Relaxed structures from a DFT study of an O vacancy near the interface of amorphous Al2O3 on amorphous InGa3Zn2O8

They can include metastable forms and reference structures, such as a clean host or a free molecule. Learned potentials proposed many of the starting structures, and made any amorphous part.

A periodic cell (Al52Ga30In10O157Zn20), relaxed in r2SCAN:
269
Lattice="11 0 0 0 11 0 0 0 25.3497" pbc="T T T"
Ga 8.316 3.953 0.205
O 7.873 9.393 0.233
O 0.285 9.899 0.272
In 2.483 3.893 0.443
Zn 7.576 0.354 0.717
Zn 3.594 0.672 0.681
O 5.574 7.177 0.701
Ga 9.594 9.096 0.92
Ga 5.526 5.214 0.981
Ga 3.441 7.319 1.007
O 5.787 3.193 1.202
O 3.668 5.442 1.191
O 8.918 5.491 1.15
In 10.965 6.192 1.247
O 1.52 7.727 1.182
O 8.931 2.853 1.592
O 2.982 2.282 1.676
Zn 10.873 2.87 1.674
O 3.288 10.092 1.722
O 0.339 0.994 1.752
Zn 1.436 9.695 1.89
O 8.98 10.56 2.142
O 6.269 0.354 2.177
O 0.755 4.454 2.321
O 9.859 7.803 2.324
Ga 6.028 2.095 2.617
O 5.994 5.511 2.811
Zn 8.288 6.415 2.768
O 3.918 7.809 2.788
O 7.234 8.004 3.078
Ga 10.288 0.378 3.16
Zn 8.658 3.693 3.265
Ga 5.607 7.287 3.356
Ga 3.839 9.85 3.446
Ga 2.811 2.005 3.456
In 7.279 10.016 3.469
O 0.377 9.83 3.595
O 4.636 2.54 3.862
O 7.266 2.454 3.944
Zn 4.751 4.575 3.905
O 0.933 6.712 3.858
Ga 10.7 8.074 3.959
O 2.857 0.336 4.128
Ga 1.247 4.803 4.07
O 10 1.857 4.277
O 8.702 5.248 4.308
Zn 2.772 7.132 4.328
O 5.408 9.754 4.393
O 1.743 2.942 4.577
O 3.087 5.21 4.678
O 8.65 10.679 4.933
O 2.939 8.907 5.044
Zn 1.593 10.345 5.13
Ga 8.303 1.523 5.208
O 5.154 7.219 5.18
Ga 5.48 2.45 5.561
O 5.891 4.261 5.623
O 10.025 7.998 5.635
O 0.507 4.695 5.819
Zn 10.699 2.899 5.859
Ga 4.606 8.851 5.981
O 6.643 1.141 6.108
In 7.801 4.987 6.218
Zn 4.791 5.849 6.418
O 8.749 2.861 6.502
In 2.43 3.861 6.526
Zn 10.739 6.326 6.592
O 4.037 2.434 6.732
In 9.122 9.576 6.699
O 0.537 10.293 6.686
O 4.529 10.445 6.995
O 7.086 9.165 7.21
O 0.951 2.45 7.439
O 1.343 7.048 7.449
Ga 6.306 10.812 7.389
O 9.187 5.731 7.494
O 6.306 6.008 7.654
Zn 1.5 0.574 7.765
O 3.626 5.087 7.75
O 4.207 8.046 7.798
Ga 0.851 8.735 7.759
O 8.852 0.252 8.092
Ga 4.436 1.922 8.446
In 8.04 2.22 8.488
O 10.116 8.829 8.468
O 6.122 1.174 8.697
Zn 2.875 6.699 8.708
Ga 3.855 9.786 8.68
In 6.179 7.825 8.777
O 3.143 0.74 8.894
Ga 5.449 4.83 8.95
O 2.015 9.546 8.881
O 7.128 3.998 9.089
Ga 0.371 2.737 9.209
Zn 8.775 5.132 9.263
O 9.655 3.227 9.54
O 5.491 9.712 9.624
O 0.248 0.877 9.716
O 4.5 3.296 9.661
O 1.611 3.956 9.825
Ga 9.586 10.942 9.801
Ga 9.509 7.906 9.926
O 4.859 6.299 9.966
O 7.783 7.323 9.981
Zn 1.906 0.044 10.364
O 10.06 6.228 10.388
Zn 6.298 0.248 10.563
O 8.205 1.016 10.569
O 2.094 6.928 10.611
Ga 3.082 3.347 10.822
O 9.804 9.479 10.989
In 0.745 5.392 11.199
O 3.006 9.799 11.297
O 2.452 1.747 11.502
In 9.161 2.602 11.678
Zn 7.862 6.313 11.737
Ga 4.452 6.363 11.769
Ga 2.203 8.291 11.883
O 3.538 4.673 12.04
O 5.316 1.03 12.052
O 0.004 3.531 12.07
O 8.203 4.46 12.136
O 6.095 6.9 12.415
Zn 3.674 0.167 12.509
O 10.289 1.046 12.804
Ga 1.063 1.547 12.768
Ga 9.866 9.12 12.847
O 3.504 7.476 12.965
O 8.52 7.842 12.965
O 0.643 8.341 12.991
O 0.669 5.653 13.3
Ga 6.191 1.865 13.398
O 1.967 0.05 13.477
Ga 6.759 8.243 13.537
O 8.036 2.11 13.618
O 5.993 3.676 13.672
Al 0.163 4.066 13.846
Zn 4.111 4.128 13.766
Al 7.834 4.095 13.827
O 6.587 10.04 13.772
O 1.38 2.784 14.035
Al 0.727 7.078 14.276
O 9.725 10.026 14.443
Ga 9.457 0.942 14.575
O 9.542 4.026 14.591
O 7.513 5.613 14.789
Al 3.767 7.511 14.804
O 4.221 5.711 15.004
O 5.533 1.364 15.111
O 5.786 7.622 15.088
O 3.406 9.312 15.081
Al 2.037 10.479 15.117
O 2.119 6.829 15.271
O 10.362 7.29 15.336
Al 6.499 10.849 15.308
O 3.323 3.438 15.51
Al 5.894 5.798 15.62
Al 8.8 6.499 15.721
Al 1.514 2.511 15.81
Al 2.555 5.144 15.849
O 8.089 0.379 15.911
O 10.573 1.91 15.875
O 0.85 4.302 15.86
O 2.338 0.952 16.034
Al 9.983 9.004 15.955
O 0.72 9.663 16.026
O 8.298 8.222 16.082
Al 4.833 2.707 16.157
Al 9.867 3.577 16.378
O 5.864 4.135 16.478
O 5.778 9.815 16.516
Al 6.63 8.225 16.734
Al 4.112 9.367 16.725
O 9.054 5.195 16.931
O 8.167 2.884 16.956
O 4.114 7.655 17.015
O 6.744 6.384 17.175
Al 7.384 4.434 17.364
Al 8.058 1.222 17.473
O 2.653 5.308 17.596
O 4.397 1.957 17.652
O 2.97 10.203 17.652
O 1.638 2.575 17.761
Al 1.215 9.634 17.756
Al 2.774 1.033 17.904
Al 2.939 6.982 18.139
O 10.271 9.133 18.091
O 10.42 3.482 18.198
O 1.48 7.968 18.223
O 6.629 0.64 18.334
Al 1.288 4.343 18.348
O 9.459 0.828 18.482
Al 0.023 1.812 18.537
O 6.944 8.56 18.46
O 0.998 0.217 18.582
O 0.218 5.738 18.612
Al 7.342 6.853 18.925
Al 9.556 5.068 18.967
Al 10.847 7.449 18.962
O 7.604 4.79 19.088
O 9.088 6.882 19.086
Al 5.223 1.585 19.204
Al 9.551 10.258 19.344
Al 6.477 10.084 19.378
O 3.484 0.961 19.661
O 4.827 9.368 19.668
O 3.527 6.81 19.772
O 6.013 2.947 20.143
O 1.99 4.242 20.07
O 6.031 6.452 20.057
O 0.571 1.899 20.25
O 8.055 10.102 20.233
Al 1.097 0.145 20.479
Al 6.232 4.729 20.533
O 5.792 0.487 20.619
Al 5 7.84 20.633
O 2.238 9.742 20.623
O 9.851 4.716 20.696
O 0.287 7.512 20.683
Al 3.901 10.516 20.674
Al 3.014 5.514 20.828
O 10.548 10.314 20.765
Al 1.39 3.037 21.252
Al 6.636 1.842 21.491
O 4.447 4.669 21.464
Al 0.118 5.84 21.545
Al 1.848 8.143 21.557
O 6.364 8.565 21.613
O 1.873 6.247 21.944
O 3.725 8.094 21.93
Al 7.704 9.577 21.899
O 8.301 2.385 21.982
O 7.211 4.954 22.059
O 2.77 2.435 22.246
Al 8.899 4.297 22.178
O 1.096 0.401 22.277
O 0.515 3.998 22.404
O 4.011 10.925 22.486
Al 10.721 10.172 22.593
Al 4.19 3.393 22.673
O 9.192 9.057 22.725
O 5.68 2.468 22.85
O 9.84 6.045 22.769
O 7.183 0.103 22.852
Al 2.572 0.811 23.048
O 0.929 8.833 23.044
Al 6.451 5.906 23.427
Al 8.516 1.378 23.456
Al 4.413 7.75 23.506
Al 5.456 10.788 23.545
Al 9.296 7.473 23.569
O 10.02 0.488 23.872
O 9.305 3.794 23.947
Al 0.073 3.977 24.072
O 7.632 7.122 24.074
O 5.461 9.133 24.168
O 4.075 3.512 24.43
O 3.001 7.899 24.61
O 2.151 0.561 24.703
Al 5.743 2.61 24.762
O 6.62 4.631 24.803
Al 1.158 8.361 24.771
O 5.157 0.877 24.901
O 7.566 1.935 24.857
O 0.951 5.176 25.006
O 10.346 7.702 24.988
O 0.546 2.605 25.084
Al 6.658 8.216 25.108
Al 0.438 0.757 25.228

A periodic cell (Al52Ga30In10O157Zn20, charge +1, net moment 1 μB), relaxed in r2SCAN:
269
Lattice="11 0 0 0 11 0 0 0 25.3497" pbc="T T T"
Ga 8.326 3.891 0.211
O 7.882 9.405 0.219
O 0.272 9.892 0.273
In 2.457 3.869 0.437
O 5.459 7.089 0.378
Zn 7.619 0.383 0.74
Zn 3.589 0.671 0.695
Ga 9.583 9.09 0.934
Ga 5.478 5.196 0.951
Ga 3.351 7.28 1.034
O 8.883 5.457 1.135
O 5.8 3.222 1.199
O 3.621 5.421 1.211
O 1.468 7.712 1.204
In 10.928 6.167 1.26
O 8.942 2.816 1.607
O 2.985 2.283 1.681
Zn 10.885 2.842 1.708
O 3.275 10.088 1.724
O 0.345 0.967 1.764
Zn 1.419 9.726 1.9
O 8.982 10.564 2.134
O 6.271 0.372 2.163
O 0.73 4.446 2.333
O 9.822 7.79 2.333
Ga 6.027 2.11 2.615
Zn 8.231 6.42 2.736
O 5.967 5.57 2.756
O 3.921 7.794 2.759
O 7.152 8.042 2.856
Ga 10.279 0.37 3.185
Zn 8.663 3.71 3.26
Ga 5.592 7.322 3.401
Ga 3.834 9.857 3.445
In 7.273 10.019 3.446
Ga 2.817 2.011 3.465
O 0.368 9.819 3.603
O 7.271 2.474 3.929
O 4.638 2.557 3.851
Zn 4.754 4.597 3.881
O 0.915 6.707 3.857
Ga 10.681 8.063 3.961
O 2.863 0.339 4.133
Ga 1.247 4.801 4.077
O 10.004 1.865 4.283
O 8.663 5.282 4.281
Zn 2.748 7.136 4.315
O 5.414 9.707 4.365
O 1.753 2.951 4.581
O 3.091 5.229 4.663
O 8.653 10.683 4.898
O 2.951 8.901 5.023
Zn 1.599 10.341 5.135
Ga 8.294 1.532 5.194
O 5.2 7.221 5.206
Ga 5.477 2.466 5.556
O 5.887 4.279 5.59
O 9.991 7.995 5.63
O 0.499 4.697 5.82
Zn 10.682 2.905 5.881
Ga 4.605 8.847 5.993
O 6.629 1.134 6.071
In 7.792 5.006 6.208
Zn 4.779 5.834 6.417
O 8.727 2.876 6.486
In 2.417 3.859 6.54
Zn 10.735 6.332 6.594
O 4.042 2.449 6.731
In 9.117 9.588 6.687
O 0.533 10.293 6.68
O 4.52 10.452 6.98
O 7.078 9.173 7.192
O 0.943 2.451 7.44
Ga 6.299 10.821 7.375
O 9.179 5.737 7.484
O 1.329 7.066 7.451
O 3.607 5.096 7.745
O 6.299 6.003 7.651
Zn 1.487 0.574 7.781
O 4.202 8.055 7.794
Ga 0.841 8.749 7.775
O 8.856 0.268 8.061
Ga 4.439 1.934 8.445
In 8.04 2.227 8.477
O 10.103 8.869 8.481
O 6.125 1.183 8.678
Zn 2.876 6.711 8.696
Ga 3.851 9.803 8.677
In 6.178 7.828 8.771
O 3.148 0.753 8.901
O 2.012 9.57 8.881
Ga 5.462 4.836 8.963
O 7.134 4.002 9.107
Ga 0.372 2.745 9.217
Zn 8.779 5.136 9.256
O 9.651 3.226 9.52
O 5.492 9.721 9.608
O 0.253 0.878 9.705
O 4.508 3.307 9.66
O 1.628 3.966 9.8
Ga 9.597 10.925 9.766
Ga 9.502 7.917 9.931
O 4.861 6.309 9.962
O 7.78 7.323 9.977
Zn 1.913 0.07 10.382
O 10.069 6.237 10.364
O 8.212 0.996 10.547
Zn 6.302 0.247 10.554
O 2.104 6.957 10.596
Ga 3.089 3.36 10.819
O 9.812 9.483 10.992
In 0.767 5.422 11.154
O 3.008 9.817 11.306
O 2.455 1.774 11.527
In 9.141 2.58 11.651
Zn 7.867 6.306 11.737
Ga 4.461 6.368 11.765
Ga 2.21 8.305 11.886
O 5.326 1.036 12.041
O 0.002 3.527 11.972
O 3.534 4.687 12.038
O 8.242 4.46 12.148
O 6.103 6.893 12.415
Zn 3.69 0.175 12.516
O 10.305 1.088 12.825
Ga 1.085 1.573 12.809
Ga 9.874 9.112 12.846
O 3.509 7.476 12.96
O 8.528 7.837 12.958
O 0.656 8.339 12.997
O 0.636 5.65 13.275
Ga 6.192 1.874 13.392
O 1.983 0.079 13.493
Ga 6.768 8.242 13.531
O 8.039 2.117 13.617
O 5.998 3.687 13.655
Al 0.075 4.058 13.687
Zn 4.115 4.14 13.764
Al 7.841 4.088 13.832
O 6.591 10.038 13.762
O 1.308 2.86 14.075
Al 0.727 7.061 14.272
O 9.738 10.028 14.435
Ga 9.466 0.945 14.584
O 9.57 4.028 14.6
O 7.527 5.604 14.793
Al 3.767 7.499 14.794
O 4.235 5.709 15.012
O 5.537 1.366 15.102
O 5.792 7.621 15.081
O 3.392 9.299 15.075
Al 2.031 10.478 15.125
O 2.122 6.794 15.262
O 10.367 7.284 15.336
Al 6.507 10.852 15.296
O 3.325 3.433 15.502
Al 5.907 5.793 15.618
Al 8.806 6.495 15.732
Al 1.493 2.511 15.846
O 8.098 0.371 15.908
O 10.578 1.898 15.896
Al 2.588 5.136 15.89
Al 9.986 9 15.946
O 2.335 0.952 16.037
O 0.72 9.659 16.037
O 0.896 4.281 16.131
O 8.301 8.221 16.076
Al 4.834 2.702 16.155
Al 9.9 3.573 16.397
O 5.872 4.127 16.472
O 5.779 9.824 16.505
Al 6.624 8.225 16.717
Al 4.113 9.371 16.707
O 8.178 2.873 16.946
O 9.063 5.185 16.937
O 4.141 7.668 17.031
O 6.756 6.382 17.169
Al 7.394 4.417 17.354
Al 8.077 1.214 17.471
O 2.734 5.321 17.634
O 4.401 1.95 17.652
O 2.984 10.198 17.659
O 1.642 2.522 17.812
Al 1.219 9.621 17.765
Al 2.777 1.024 17.915
O 10.277 9.111 18.105
O 10.401 3.454 18.228
Al 1.281 4.343 18.238
Al 2.979 6.994 18.168
O 1.504 7.962 18.238
O 6.638 0.643 18.334
O 6.944 8.565 18.441
O 9.454 0.799 18.505
O 0.999 0.183 18.614
Al 0.025 1.794 18.571
O 0.225 5.734 18.594
Al 9.57 5.057 18.95
Al 7.351 6.86 18.905
Al 10.857 7.438 18.952
O 7.602 4.775 19.081
O 9.092 6.87 19.084
Al 5.225 1.586 19.202
Al 6.487 10.091 19.346
Al 9.542 10.223 19.36
O 3.503 0.947 19.669
O 3.544 6.835 19.818
O 4.878 9.352 19.752
O 6 2.957 20.145
O 1.991 4.241 20.05
O 6.059 6.46 20.066
O 0.566 1.867 20.284
O 8.033 10.036 20.254
Al 1.093 0.115 20.496
Al 6.267 4.731 20.498
O 5.812 0.497 20.626
O 9.866 4.711 20.68
O 0.285 7.503 20.68
Al 5.015 7.815 20.69
O 2.26 9.719 20.656
Al 3.913 10.519 20.689
Al 3.009 5.5 20.82
O 10.539 10.293 20.784
Al 1.392 3.043 21.23
Al 6.642 1.857 21.477
O 4.466 4.712 21.509
Al 0.116 5.835 21.528
Al 1.834 8.118 21.564
O 6.354 8.463 21.771
O 1.867 6.228 21.944
Al 7.68 9.544 21.925
O 8.315 2.37 21.971
O 7.265 4.92 22.028
O 3.731 8.056 21.998
Al 8.957 4.234 22.15
O 1.1 0.365 22.297
O 2.768 2.437 22.251
O 0.489 3.969 22.399
O 4.018 10.92 22.507
Al 10.713 10.16 22.603
Al 4.19 3.397 22.668
O 9.184 9.055 22.741
O 5.679 2.456 22.848
O 9.847 6.033 22.77
O 7.193 0.099 22.866
Al 2.567 0.812 23.054
O 0.902 8.8 23.054
Al 6.636 5.818 23.425
Al 8.523 1.372 23.454
Al 9.321 7.472 23.557
Al 4.338 7.993 23.607
Al 5.478 10.876 23.554
O 10.02 0.488 23.884
O 9.306 3.772 23.943
Al 0.072 3.973 24.073
O 7.637 7.128 24.066
O 5.47 9.223 24.225
O 4.088 3.567 24.425
O 2.151 0.565 24.713
O 2.945 7.958 24.659
Al 5.744 2.641 24.759
O 6.624 4.596 24.766
Al 1.102 8.364 24.794
O 5.141 0.929 24.916
O 7.571 1.948 24.856
O 0.939 5.177 25.009
O 10.318 7.691 25.007
O 0.547 2.605 25.099
Al 6.674 8.236 25.105
Al 0.435 0.754 25.232

A periodic cell (Al52Ga30In10O157Zn20, charge +2), relaxed in r2SCAN:
269
Lattice="11 0 0 0 11 0 0 0 25.3497" pbc="T T T"
O 7.896 9.372 0.152
O 5.488 7.24 0.382
O 0.268 9.906 0.353
Ga 8.242 3.745 0.458
In 2.516 3.998 0.495
Zn 3.544 0.736 0.705
Zn 7.597 0.301 0.768
Ga 5.567 5.383 0.857
Ga 3.457 7.46 0.909
O 1.538 7.541 1.026
Ga 9.56 9.053 0.986
O 3.714 5.558 1.058
O 6.018 3.254 1.247
O 8.922 5.368 1.199
In 10.97 6.142 1.223
O 2.972 2.357 1.671
O 3.264 10.128 1.693
O 8.913 2.696 1.804
Zn 10.881 2.818 1.828
O 0.346 0.926 1.888
Zn 1.4 10.122 1.996
O 8.968 10.527 2.147
O 6.289 0.357 2.199
O 0.825 4.428 2.286
O 9.86 7.738 2.327
Ga 6.089 2.095 2.65
O 5.998 5.614 2.701
O 3.966 7.867 2.706
Zn 8.269 6.377 2.793
O 7.239 8.029 2.991
Ga 10.184 0.345 3.311
Zn 8.711 3.641 3.445
Ga 5.619 7.35 3.384
Ga 3.84 9.847 3.417
Ga 2.845 2.036 3.471
In 7.273 10.015 3.51
O 0.335 9.819 3.651
O 4.66 2.555 3.829
O 0.951 6.7 3.806
Zn 4.826 4.607 3.852
Ga 10.71 8.041 3.961
O 2.812 0.33 4.057
O 7.234 2.446 4.052
Ga 1.295 4.81 4.063
Zn 2.791 7.144 4.234
O 9.983 1.919 4.344
O 8.681 5.265 4.356
O 5.403 9.736 4.373
O 1.772 2.963 4.577
O 3.137 5.235 4.595
O 8.73 10.704 4.886
O 2.951 8.905 4.994
O 5.165 7.228 5.176
Zn 1.609 10.333 5.153
Ga 8.302 1.521 5.308
Ga 5.537 2.463 5.541
O 5.895 4.295 5.578
O 10.005 7.978 5.625
O 0.532 4.716 5.806
Zn 10.659 2.968 5.948
Ga 4.595 8.852 5.986
O 6.642 1.097 6.13
In 7.777 5.028 6.278
Zn 4.763 5.842 6.393
In 2.44 3.843 6.528
O 8.725 2.888 6.559
Zn 10.745 6.328 6.605
O 4.075 2.446 6.7
In 9.131 9.562 6.702
O 0.532 10.286 6.691
O 4.523 10.45 6.98
O 7.09 9.154 7.168
O 0.947 2.466 7.449
O 1.344 7.06 7.447
Ga 6.299 10.788 7.448
O 9.204 5.74 7.524
O 6.284 6.012 7.636
O 3.613 5.091 7.732
Zn 1.469 0.579 7.783
O 4.201 8.051 7.788
Ga 0.849 8.737 7.783
O 8.84 0.247 8.078
Ga 4.436 1.93 8.423
In 8.03 2.221 8.537
O 10.112 8.844 8.487
O 6.119 1.194 8.709
Zn 2.872 6.698 8.704
Ga 3.846 9.796 8.667
In 6.18 7.823 8.762
O 3.14 0.752 8.873
Ga 5.446 4.835 8.95
O 2.012 9.557 8.89
O 7.13 4.023 9.085
Ga 0.376 2.744 9.229
Zn 8.79 5.124 9.289
O 9.659 3.23 9.556
O 4.495 3.305 9.639
O 5.525 9.745 9.551
O 0.254 0.874 9.705
O 1.616 3.97 9.822
Ga 9.595 10.926 9.785
Ga 9.495 7.909 9.938
O 4.852 6.31 9.954
O 7.767 7.336 9.988
Zn 1.926 0.054 10.366
O 10.035 6.235 10.433
Zn 6.307 0.256 10.563
O 8.22 1.011 10.563
O 2.078 6.939 10.592
Ga 3.087 3.353 10.811
O 9.799 9.478 10.999
In 0.748 5.404 11.194
O 3.04 9.795 11.277
O 2.461 1.751 11.494
In 9.173 2.588 11.688
Zn 7.884 6.294 11.735
Ga 4.472 6.349 11.761
Ga 2.211 8.296 11.861
O 3.554 4.669 12.035
O 5.338 1.024 12.054
O 0.016 3.532 12.056
O 8.202 4.434 12.145
O 6.111 6.867 12.427
Zn 3.699 0.162 12.491
O 10.305 1.052 12.824
Ga 1.081 1.545 12.766
Ga 9.876 9.106 12.849
O 3.511 7.467 12.944
O 8.54 7.813 12.987
O 0.664 8.346 12.994
O 0.693 5.653 13.304
Ga 6.198 1.85 13.412
O 1.996 0.046 13.458
Ga 6.774 8.218 13.536
O 8.044 2.096 13.639
O 5.991 3.657 13.7
Al 0.17 4.065 13.815
Zn 4.104 4.111 13.76
Al 7.837 4.069 13.833
O 6.58 10.008 13.777
O 1.379 2.784 14.038
Al 0.753 7.08 14.277
O 9.719 10.019 14.445
Ga 9.465 0.933 14.584
O 9.564 4.02 14.588
O 7.52 5.578 14.809
Al 3.776 7.488 14.76
O 4.219 5.693 15.006
O 5.534 1.335 15.123
O 5.783 7.594 15.093
O 3.421 9.282 15.089
Al 2.059 10.465 15.088
O 2.138 6.827 15.289
O 10.384 7.287 15.338
Al 6.502 10.819 15.307
O 3.325 3.423 15.52
Al 5.891 5.764 15.616
Al 8.824 6.486 15.685
Al 1.542 2.511 15.803
O 8.084 0.362 15.922
O 10.592 1.892 15.914
O 0.866 4.294 15.897
Al 2.567 5.14 15.873
Al 9.983 8.997 15.944
O 2.351 0.935 16.023
O 0.744 9.649 15.997
O 8.294 8.188 16.074
Al 4.838 2.688 16.151
Al 9.904 3.576 16.359
O 5.864 4.109 16.486
O 5.799 9.797 16.543
Al 6.62 8.177 16.721
Al 4.129 9.336 16.723
O 8.187 2.884 16.95
O 9.084 5.199 16.929
O 4.174 7.644 17.096
O 6.744 6.337 17.191
Al 7.394 4.431 17.338
Al 8.045 1.224 17.463
O 2.69 5.29 17.633
O 4.402 1.953 17.663
Al 1.261 9.632 17.706
O 3.018 10.206 17.665
O 1.656 2.559 17.758
Al 2.78 1.032 17.875
O 10.262 9.124 18.036
O 10.445 3.488 18.188
Al 2.978 6.964 18.182
O 1.525 7.981 18.213
O 6.621 0.645 18.377
Al 1.307 4.323 18.357
O 1.005 0.194 18.54
O 9.444 0.815 18.47
Al 0.021 1.788 18.458
O 6.946 8.512 18.451
O 0.269 5.766 18.591
Al 9.6 5.082 18.862
Al 7.351 6.817 18.92
Al 10.856 7.484 18.852
O 7.647 4.756 19.079
O 9.108 6.872 19.07
Al 5.207 1.587 19.211
Al 6.45 10.03 19.295
Al 9.524 10.237 19.307
O 3.453 0.971 19.674
O 4.833 9.292 19.697
O 3.519 6.769 19.852
O 1.96 4.174 20.129
O 6.094 6.41 20.134
O 0.534 1.869 20.192
O 6.056 2.901 20.193
O 8.004 10.076 20.2
Al 1.09 0.139 20.418
Al 6.377 4.686 20.548
O 9.986 4.742 20.604
O 0.241 7.668 20.591
O 2.25 9.739 20.634
Al 3.9 10.503 20.596
O 5.689 0.434 20.659
Al 4.992 7.766 20.703
O 10.534 10.325 20.716
Al 2.972 5.451 20.883
Al 1.262 2.988 21.276
Al 10.93 6.096 21.39
Al 6.672 1.741 21.469
Al 1.796 8.134 21.515
O 4.451 4.675 21.566
O 6.287 8.528 21.718
O 8.408 2.18 21.945
Al 9.21 3.822 21.913
O 1.689 6.191 21.875
Al 7.63 9.557 21.851
O 7.514 4.672 21.957
O 3.657 8.044 21.995
O 1.083 0.398 22.228
O 2.694 2.486 22.326
O 0.014 3.469 22.456
Al 10.706 10.184 22.527
Al 4.203 3.361 22.704
O 9.768 6.214 22.705
O 9.147 9.138 22.658
O 3.907 10.771 22.677
O 7.195 0.13 22.786
O 5.612 2.214 22.856
O 0.863 8.818 23.031
Al 2.464 0.866 23.093
Al 4.012 8.967 23.407
Al 8.533 1.21 23.462
Al 5.531 0.17 23.561
Al 7.802 5.391 23.551
Al 9.346 7.649 23.556
O 10.028 0.375 23.856
O 9.09 4.121 24.008
O 7.688 7.1 24.005
O 5.54 9.441 24.137
Al 10.877 3.871 24.151
O 4.149 3.555 24.453
O 2.038 0.719 24.749
O 2.953 8.479 24.678
O 7.645 1.901 24.849
O 6.685 4.593 24.768
Al 1.097 8.46 24.838
Al 5.769 2.711 24.854
O 0.928 5.019 24.919
Al 6.644 8.266 24.909
O 5.156 1.014 25.039
O 10.315 7.739 25.012
O 0.051 2.503 25.193
Al 0.306 0.736 25.284
